Relaxed surfaces of LiIr (P-6m2)

Miller indices refer to the conventional cell with roughly a = 2.6 Å, c = 4.3 Å. A slab's termination, or an adsorbate's site, needn't be the most stable one. Unless it was free, the lattice is the bulk crystal's, which may come from another functional.

A (0001) slab (4 Ir and 4 Li atoms), relaxed in r2SCAN with the first 4 atoms held:
8
Lattice="2.6481 0 0 -1.324 2.2933 0 0 0 29.5967" pbc="T T F"
Li 0 0 11.525
Ir 0 1.529 13.707
Li 0 0 15.89
Ir 0 1.529 18.072
Li 0 0 7.287
Ir 0 1.529 9.325
Li 0 0 20.318
Ir 0 1.529 22.449
